Relaxed structures: Pnma PdSi(101) on P4/nmm Ta2Se(001)

2 cells of PdSi(101) on 5 of Ta2Se(001), with [010] along [100]; the film is strained by +1.2% and −1.3% in the plane and +0.3% along its normal. The learned potential PET-MAD placed the film on the substrate, for up to three pairs of terminations. DFT then relaxed up to 6 Å on each side of the interface, with the rest of the substrate held and the rest of the film rigid, and the same atoms of each slab alone.

The interface (24 Pd, 20 Se, 24 Si and 40 Ta atoms), relaxed in r2SCAN+rVV10:
108
Lattice="3.3664 0 0 0 16.832 0 0 0 44.8" pbc="T T F"
Se 3.364 1.685 7.275
Se 3.364 5.052 7.275
Se 3.364 8.418 7.275
Se 3.364 11.784 7.275
Se 3.364 15.151 7.275
Ta 1.68 3.363 8.483
Ta 1.68 6.729 8.483
Ta 1.68 10.096 8.483
Ta 1.68 13.462 8.483
Ta 1.68 16.829 8.483
Ta 0.001 1.684 10.086
Ta 0.001 5.05 10.086
Ta 0.001 8.416 10.086
Ta 0.001 11.783 10.086
Ta 0.001 15.149 10.086
Ta 1.683 0 11.605
Ta 1.683 3.366 11.605
Ta 1.683 6.733 11.605
Ta 1.683 10.099 11.605
Ta 1.683 13.466 11.605
Ta 0 1.683 13.232
Ta 0 5.05 13.232
Ta 0 8.416 13.232
Ta 0 11.782 13.232
Ta 0 15.149 13.232
Se 1.683 0 14.445
Se 1.683 3.366 14.445
Se 1.683 6.733 14.445
Se 1.683 10.099 14.445
Se 1.683 13.466 14.445
Se 0 1.683 17.221
Se 0 5.05 17.221
Se 0 8.416 17.221
Se 0 11.782 17.221
Se 0 15.149 17.221
Ta 1.683 0 18.434
Ta 1.683 3.366 18.434
Ta 1.683 6.733 18.434
Ta 1.683 10.099 18.434
Ta 1.683 13.466 18.434
Ta 0 1.683 20.062
Ta 0 5.05 20.062
Ta 0 8.416 20.062
Ta 0 11.782 20.062
Ta 0 15.149 20.062
Ta 1.685 3.371 21.574
Ta 1.685 6.739 21.592
Ta 1.686 10.093 21.588
Ta 1.686 13.474 21.571
Ta 1.685 16.83 21.591
Ta 0.006 1.665 23.189
Ta 0.006 5.086 23.24
Ta 0.009 11.786 23.182
Ta 0.007 8.399 23.266
Ta 0.003 15.171 23.275
Se 1.693 3.358 24.43
Se 1.69 13.473 24.397
Se 1.685 6.75 24.53
Se 1.697 10.112 24.466
Se 1.683 16.827 24.506
Pd 0.14 7.257 27.042
Pd 0.135 15.659 27.038
Pd 1.791 3.057 27.094
Pd 1.814 11.443 27.098
Si 0.108 4.83 27.25
Si 0.128 13.242 27.226
Si 0.118 1.244 27.636
Si 0.132 9.648 27.648
Si 1.822 7.724 28.632
Si 1.819 16.147 28.614
Si 1.814 4.117 29.247
Si 1.817 12.531 29.231
Pd 0.135 14.292 29.549
Pd 1.812 1.661 29.556
Pd 0.134 5.891 29.55
Pd 1.817 10.069 29.557
Pd 0.133 3.464 31.099
Pd 1.818 7.655 31.104
Pd 0.135 11.881 31.093
Pd 1.816 16.069 31.098
Si 0.131 1.029 31.331
Si 0.134 9.449 31.338
Si 0.133 5.846 31.933
Si 0.133 14.262 31.933
Si 1.817 3.936 32.827
Si 1.817 12.352 32.827
Si 1.818 0.339 33.397
Si 1.818 8.755 33.397
Pd 0.134 2.13 33.644
Pd 0.134 10.546 33.644
Pd 1.815 6.313 33.659
Pd 1.815 14.729 33.659
Pd 1.82 3.903 35.199
Pd 0.133 8.113 35.166
Pd 1.82 12.319 35.199
Pd 0.133 16.529 35.166
Si 0.136 5.642 35.524
Si 0.136 14.058 35.524
Si 0.134 2.024 36.096
Si 0.134 10.44 36.096
Si 1.817 0.094 37.075
Si 1.817 8.51 37.075
Si 1.816 4.911 37.584
Pd 0.13 6.694 37.64
Si 1.816 13.327 37.584
Pd 0.13 15.11 37.64
Pd 1.817 2.489 37.656
Pd 1.817 10.905 37.656

The strained slab of Pnma PdSi(101) alone (24 Pd and 24 Si atoms), relaxed in r2SCAN+rVV10:
48
Lattice="3.3664 0 0 0 16.832 0 0 0 24" pbc="T T F"
Pd 1.828 3.09 6.713
Pd 0.146 7.273 6.725
Pd 1.829 11.506 6.713
Pd 0.146 15.689 6.725
Si 0.145 4.857 6.775
Si 0.146 13.273 6.775
Si 0.146 1.267 7.245
Si 0.146 9.683 7.245
Si 1.83 7.766 8.257
Si 1.829 16.182 8.257
Si 1.831 4.134 8.836
Si 1.831 12.55 8.836
Pd 1.83 1.683 9.194
Pd 0.148 5.871 9.181
Pd 1.83 10.099 9.194
Pd 0.148 14.287 9.181
Pd 0.147 3.473 10.733
Pd 1.83 7.659 10.733
Pd 0.146 11.889 10.733
Pd 1.83 16.075 10.733
Si 0.147 1.041 10.951
Si 0.147 9.457 10.951
Si 0.147 5.849 11.554
Si 0.147 14.265 11.554
Si 1.83 3.939 12.448
Si 1.83 12.355 12.448
Si 1.832 0.342 13.018
Si 1.832 8.758 13.018
Pd 0.147 2.132 13.266
Pd 1.829 6.315 13.28
Pd 0.147 10.548 13.266
Pd 1.829 14.731 13.28
Pd 1.833 3.906 14.82
Pd 0.146 8.115 14.788
Pd 1.833 12.322 14.82
Pd 0.146 16.531 14.788
Si 0.149 5.645 15.145
Si 0.149 14.061 15.145
Si 0.147 2.026 15.717
Si 0.147 10.442 15.717
Si 1.831 0.096 16.696
Si 1.831 8.512 16.696
Si 1.83 4.913 17.205
Si 1.83 13.329 17.205
Pd 1.83 2.491 17.277
Pd 0.144 6.696 17.262
Pd 1.83 10.907 17.277
Pd 0.144 15.112 17.262
